Relaxed structures: InP0.0625Sb0.9375/MgTe on MgTe(110)

Each layer is strained to the substrate's lattice, and an alloy is one quasirandom cell.

A superlattice of the two layers (In32Mg32P2Sb30Te32), relaxed in r2SCAN:
128
Lattice="9.1245 0 0 0 12.904 0 0 0 36.6652" pbc="T T T"
Sb 2.25 4.769 1.07
Sb 6.874 4.769 1.07
Sb 2.235 11.349 1.076
Sb 6.889 11.349 1.076
In 0 6.419 1.223
In 4.562 12.885 1.246
In 4.562 6.345 1.287
In 0 0.111 1.433
Sb 4.562 1.724 3.436
In 2.133 3.216 3.421
In 6.991 3.216 3.421
Sb 4.562 8.148 3.435
Sb 0 8.157 3.424
In 2.284 9.796 3.409
In 6.84 9.796 3.409
P 0 1.707 3.472
In 0 0.2 5.606
In 4.562 0.089 5.724
Sb 2.258 4.872 5.715
Sb 6.866 4.872 5.715
In 0 6.539 5.728
In 4.562 6.502 5.717
Sb 2.254 11.4 5.718
Sb 6.871 11.4 5.718
Sb 0 1.667 8.048
Sb 4.562 1.685 8.046
In 2.27 3.308 8.05
In 6.855 3.308 8.05
Sb 0 8.139 8.044
Sb 4.562 8.138 8.043
In 2.263 9.799 8.05
In 6.862 9.799 8.05
In 4.562 0.087 10.367
Sb 2.258 4.872 10.385
Sb 6.866 4.872 10.385
In 0 6.536 10.356
In 4.562 6.497 10.365
Sb 2.253 11.402 10.382
Sb 6.872 11.402 10.382
In 0 0.2 10.493
P 0 1.7 12.631
Sb 4.562 1.702 12.668
In 2.138 3.196 12.667
In 6.987 3.196 12.667
Sb 0 8.136 12.671
Sb 4.562 8.129 12.654
In 2.284 9.768 12.671
In 6.84 9.768 12.671
In 0 0.247 14.788
Sb 2.253 4.881 14.947
Sb 6.871 4.881 14.947
In 4.562 6.504 14.947
Sb 2.248 11.435 14.938
Sb 6.876 11.435 14.938
In 4.562 0.122 14.99
In 0 6.561 15.003
In 2.267 9.681 17.143
In 6.858 9.681 17.143
In 2.277 3.202 17.193
In 6.847 3.202 17.193
Sb 0 1.583 17.279
Sb 4.562 8.068 17.298
Sb 4.562 1.601 17.38
Sb 0 8.06 17.372
Mg 0 12.847 19.546
Te 2.287 4.801 19.611
Te 6.838 4.801 19.611
Mg 0 6.409 19.614
Mg 4.562 6.435 19.571
Te 2.283 11.231 19.602
Te 6.842 11.231 19.602
Mg 4.562 12.85 19.612
Te 0 1.539 21.849
Te 4.562 1.547 21.895
Mg 2.281 3.143 21.865
Mg 6.844 3.143 21.865
Te 0 8 21.901
Te 4.562 7.998 21.884
Mg 2.281 9.594 21.871
Mg 6.843 9.594 21.871
Te 2.28 4.775 24.13
Te 6.844 4.775 24.13
Te 2.279 11.234 24.129
Te 6.845 11.234 24.129
Mg 0 12.845 24.137
Mg 0 6.382 24.161
Mg 4.562 6.383 24.153
Mg 4.562 12.837 24.158
Te 0 1.554 26.416
Te 4.562 1.559 26.42
Mg 2.28 3.164 26.406
Mg 6.844 3.164 26.406
Te 0 8.012 26.42
Te 4.562 8.01 26.419
Mg 2.281 9.621 26.406
Mg 6.844 9.621 26.406
Te 2.281 4.782 28.675
Te 6.844 4.782 28.675
Mg 0 6.39 28.685
Mg 4.562 6.392 28.693
Te 2.28 11.239 28.676
Te 6.845 11.239 28.676
Mg 4.562 12.844 28.686
Mg 0 12.85 28.701
Mg 2.28 3.158 30.94
Mg 6.844 3.158 30.94
Mg 2.281 9.612 30.939
Mg 6.844 9.612 30.939
Te 0 1.545 30.996
Te 4.562 1.553 30.959
Te 0 8.007 30.955
Te 4.562 8.007 30.97
Te 2.287 4.785 33.197
Te 6.838 4.785 33.197
Mg 0 6.372 33.213
Te 2.283 11.217 33.211
Te 6.842 11.217 33.211
Mg 4.562 12.815 33.215
Mg 4.562 6.394 33.25
Mg 0 12.815 33.272
Te 4.562 1.558 35.466
Mg 2.277 3.168 35.466
Mg 6.847 3.168 35.466
Te 0 8.018 35.473
Mg 2.272 9.65 35.52
Mg 6.853 9.65 35.52
Te 0 1.555 35.551
Te 4.562 8.011 35.551
